Relaxed crystal structures

CdThMo3O12 (P63/m), relaxed in r2SCAN:
{"group": "P6_3/m", "cell": {"a": 9.832, "c": 6.359}, "sites": [["Cd", "2b", 0, 0, 0], ["Th", "2c", "1/3", "2/3", 0.25], ["Mo", "6h", 0.3879, 0.0973, 0.25], ["O", "6h", 0.0487, 0.4887, 0.25], ["O", "6h", 0.1783, 0.0176, 0.25], ["O", "12i", 0.2152, 0.7478, 0.5255]]}

Pr2Mo3O12 (C2/c), relaxed in r2SCAN:
{"group": "C2/c", "cell": {"a": 7.545, "b": 11.806, "c": 11.928, "beta": 108.25}, "sites": [["Pr", "8f", 0.1698, 0.1237, 0.0897], ["Mo", "4e", 0, 0.8747, 0.25], ["Mo", "8f", 0.1645, 0.372, 0.5744], ["O", "8f", 0.0199, 0.4485, 0.9009], ["O", "8f", 0.0613, 0.2756, 0.4601], ["O", "8f", 0.122, 0.2038, 0.8818], ["O", "8f", 0.1542, 0.044, 0.4573], ["O", "8f", 0.1634, 0.0382, 0.717], ["O", "8f", 0.2347, 0.198, 0.2901]]}

MgZrMo3O12 (Pna21), relaxed in r2SCAN:
{"group": "Pna2_1", "cell": {"a": 9.634, "b": 9.546, "c": 13.238}, "sites": [["Mg", "4a", 0.0351, 0, -0.0019], ["Zr", "4a", 0.0335, 0.4983, 0.26], ["Mo", "4a", 0.1115, 0.1362, 0.7329], ["Mo", "4a", 0.1285, 0.6574, 0.5224], ["Mo", "4a", 0.2483, 0.2253, 0.388], ["O", "4a", -0.0032, 0.939, 0.144], ["O", "4a", 0.0258, 0.582, 0.6229], ["O", "4a", 0.0726, 0.066, 0.8502], ["O", "4a", 0.0835, 0.3226, 0.7357], ["O", "4a", 0.0812, 0.5804, 0.4042], ["O", "4a", 0.1019, 0.8364, 0.5172], ["O", "4a", 0.1234, 0.1269, 0.4494], ["O", "4a", 0.1254, 0.6119, 0.8304], ["O", "4a", 0.1667, 0.3299, 0.2924], ["O", "4a", 0.1736, 0.8358, 0.9751], ["O", "4a", 0.1967, 0.1276, 0.0442], ["O", "4a", 0.2098, 0.5997, 0.2037]]}
